Relaxed crystal structures

La9Ni2In3 (P-3m1), relaxed in r2SCAN:
{"group": "P-3m1", "cell": {"a": 7.462, "c": 9.191}, "sites": [["La", "3e", 0.5, 0, 0], ["La", "6i", 0.1613, 0.8387, 0.3379], ["Ni", "2d", "1/3", "2/3", 0.1791], ["In", "1a", 0, 0, 0], ["In", "2d", "1/3", "2/3", 0.6629]]}

Na3Sr9Rh2 (P-3m1), relaxed in r2SCAN:
{"group": "P-3m1", "cell": {"a": 8.433, "c": 10.316}, "sites": [["Na", "1a", 0, 0, 0], ["Na", "2d", "1/3", "2/3", 0.3351], ["Sr", "3e", 0.5, 0, 0], ["Sr", "6i", 0.1723, 0.8277, 0.6719], ["Rh", "2d", "1/3", "2/3", 0.8334]]}

Na3Ba9Pd2 (P-3m1), relaxed in r2SCAN:
{"group": "P-3m1", "cell": {"a": 8.938, "c": 10.937}, "sites": [["Na", "1a", 0, 0, 0], ["Na", "2d", "1/3", "2/3", 0.3372], ["Ba", "3e", 0.5, 0, 0], ["Ba", "6i", 0.1696, 0.8304, 0.669], ["Pd", "2d", "1/3", "2/3", 0.8315]]}

Na3Sr9Ag2 (P-3m1), relaxed in r2SCAN:
{"group": "P-3m1", "cell": {"a": 8.696, "c": 10.638}, "sites": [["Na", "1a", 0, 0, 0], ["Na", "2d", "1/3", "2/3", 0.3352], ["Sr", "3e", 0.5, 0, 0], ["Sr", "6i", 0.1642, 0.8358, 0.6622], ["Ag", "2d", "1/3", "2/3", 0.828]]}

Na3Ba9Rh2 (P-3m1), relaxed in r2SCAN:
{"group": "P-3m1", "cell": {"a": 8.807, "c": 10.802}, "sites": [["Na", "1a", 0, 0, 0], ["Na", "2d", "1/3", "2/3", 0.3362], ["Ba", "3e", 0.5, 0, 0], ["Ba", "6i", 0.1734, 0.8266, 0.6741], ["Rh", "2d", "1/3", "2/3", 0.8239]]}
